Relaxed surfaces of NiSr2 (P-3m1)

Miller indices refer to the conventional cell with roughly a = 4.1 Å, c = 15.1 Å. A slab's termination, or an adsorbate's site, needn't be the most stable one. Unless it was free, the lattice is the bulk crystal's, which may come from another functional.

A (0001) slab (4 Ni and 8 Sr atoms, net moment 0.3 μB), relaxed in RPBE with the first 6 atoms held:
12
Lattice="4.212 0 0 -2.106 3.6477 0 0 0 42.1818" pbc="T T F"
Sr 0 0 6.498
Ni 2.106 1.216 8.436
Ni 0 2.432 8.441
Sr 0 0 10.478
Sr 0 2.432 14.316
Sr 2.106 1.216 17.922
Sr 0 0 21.76
Ni 2.106 1.216 23.768
Ni 0 2.432 23.78
Sr 0 0 25.788
Sr 0 2.432 29.626
Sr 2.106 1.216 33.177

A (0001) slab with H added as an adsorbate (1 H, 12 Ni and 24 Sr atoms, net moment 1 μB), relaxed in RPBE with the first 18 atoms held:
37
Lattice="0 7.2953 0 -6.3179 3.6477 0 0 0 42.1818" pbc="T T F"
Sr 0 0 6.498
Sr -2.106 3.648 6.498
Sr -4.212 7.295 6.498
Ni -2.106 1.216 8.436
Ni -4.212 2.432 8.441
Ni 0 2.432 8.441
Ni -4.212 4.864 8.436
Ni 0 4.864 8.436
Ni -2.106 6.079 8.441
Sr 0 0 10.478
Sr -2.106 3.648 10.478
Sr -4.212 7.295 10.478
Sr -4.212 2.432 14.316
Sr 0 2.432 14.316
Sr -2.106 6.079 14.316
Sr -2.106 1.216 17.922
Sr -4.212 4.864 17.922
Sr 0 4.864 17.922
Sr 0 0.039 21.757
Sr -2.105 3.685 21.757
Sr -4.213 7.333 21.757
Ni -2.105 1.257 23.771
Ni -4.212 2.472 23.778
Ni 0 2.472 23.787
Ni -4.213 4.904 23.771
Ni 0 4.902 23.771
Ni -2.106 6.119 23.778
Sr 0 0.026 25.796
Sr -2.119 3.696 25.795
Sr -4.199 7.344 25.795
Sr 0 2.489 29.514
Sr -4.212 2.49 29.714
Sr -2.106 6.137 29.714
Sr -1.992 1.339 33.187
Sr 0 4.794 33.186
Sr -4.326 4.987 33.187
H 0 2.493 34.072

A (0001) slab with H added as an adsorbate (1 H, 12 Ni and 24 Sr atoms, net moment 1 μB), relaxed in RPBE with the first 18 atoms held:
37
Lattice="0 7.2953 0 -6.3179 3.6477 0 0 0 42.1818" pbc="T T F"
Sr 0 0 6.498
Sr -2.106 3.648 6.498
Sr -4.212 7.295 6.498
Ni -2.106 1.216 8.436
Ni -4.212 2.432 8.441
Ni 0 2.432 8.441
Ni -4.212 4.864 8.436
Ni 0 4.864 8.436
Ni -2.106 6.079 8.441
Sr 0 0 10.478
Sr -2.106 3.648 10.478
Sr -4.212 7.295 10.478
Sr -4.212 2.432 14.316
Sr 0 2.432 14.316
Sr -2.106 6.079 14.316
Sr -2.106 1.216 17.922
Sr -4.212 4.864 17.922
Sr 0 4.864 17.922
Sr -2.106 3.62 21.753
Sr -4.212 7.267 21.753
Sr 0 7.267 21.753
Ni 0 2.404 23.775
Ni -4.21 4.835 23.765
Ni 0 4.831 23.765
Ni -2.108 6.048 23.775
Ni -2.108 8.482 23.765
Ni -4.21 9.696 23.775
Sr -2.106 3.616 25.789
Sr -4.212 7.264 25.789
Sr 0 7.264 25.78
Sr 0 2.377 29.629
Sr -2.105 6.028 29.627
Sr -4.213 9.676 29.627
Sr -4.344 4.723 33.213
Sr 0 4.95 33.211
Sr -1.974 8.37 33.213
H 0 7.228 34.177

A (0001) slab with CO added as an adsorbate (1 C, 12 Ni, 1 O and 24 Sr atoms, net moment 1.9 μB), relaxed in RPBE with the first 18 atoms held:
38
Lattice="0 7.2953 0 -6.3179 3.6477 0 0 0 42.1818" pbc="T T F"
Sr 0 0 6.498
Sr -2.106 3.648 6.498
Sr -4.212 7.295 6.498
Ni -2.106 1.216 8.436
Ni -4.212 2.432 8.441
Ni 0 2.432 8.441
Ni -4.212 4.864 8.436
Ni 0 4.864 8.436
Ni -2.106 6.079 8.441
Sr 0 0 10.478
Sr -2.106 3.648 10.478
Sr -4.212 7.295 10.478
Sr -4.212 2.432 14.316
Sr 0 2.432 14.316
Sr -2.106 6.079 14.316
Sr -2.106 1.216 17.922
Sr -4.212 4.864 17.922
Sr 0 4.864 17.922
Sr -2.105 3.626 21.761
Sr -4.213 7.274 21.761
Sr 0 7.275 21.76
Ni 0 2.411 23.783
Ni -4.212 4.842 23.772
Ni 0 4.841 23.773
Ni -2.107 6.057 23.782
Ni -2.106 8.49 23.772
Ni -4.211 9.704 23.782
Sr -2.108 3.625 25.792
Sr -4.21 7.273 25.792
Sr 0 7.271 25.792
Sr 0 2.383 29.592
Sr -2.119 6.053 29.621
Sr -4.199 9.7 29.621
Sr 0 4.862 33.099
Sr -4.273 4.758 33.242
Sr -2.045 8.406 33.242
C 0 7.017 34.38
O 0 0.914 34.818

A (0001) slab with CO added as an adsorbate (1 C, 12 Ni, 1 O and 24 Sr atoms, net moment 2.7 μB), relaxed in RPBE with the first 18 atoms held:
38
Lattice="0 7.2953 0 -6.3179 3.6477 0 0 0 42.1818" pbc="T T F"
Sr 0 0 6.498
Sr -2.106 3.648 6.498
Sr -4.212 7.295 6.498
Ni -2.106 1.216 8.436
Ni -4.212 2.432 8.441
Ni 0 2.432 8.441
Ni -4.212 4.864 8.436
Ni 0 4.864 8.436
Ni -2.106 6.079 8.441
Sr 0 0 10.478
Sr -2.106 3.648 10.478
Sr -4.212 7.295 10.478
Sr -4.212 2.432 14.316
Sr 0 2.432 14.316
Sr -2.106 6.079 14.316
Sr -2.106 1.216 17.922
Sr -4.212 4.864 17.922
Sr 0 4.864 17.922
Sr -0.007 0.008 21.766
Sr -2.114 3.656 21.766
Sr -4.22 7.305 21.766
Ni -2.115 1.225 23.777
Ni -4.22 2.441 23.789
Ni -0.008 2.441 23.787
Ni -4.22 4.872 23.777
Ni -0.007 4.873 23.778
Ni -2.114 6.089 23.787
Sr -0.012 0.012 25.799
Sr -2.111 3.66 25.797
Sr -4.22 7.301 25.799
Sr -4.216 2.465 29.579
Sr -0.017 2.452 29.632
Sr -2.129 6.109 29.633
Sr -6.228 8.609 33.121
Sr -2.158 1.321 33.203
Sr -4.187 4.835 33.202
C -4.349 9.694 34.402
O -3.321 2.993 34.844
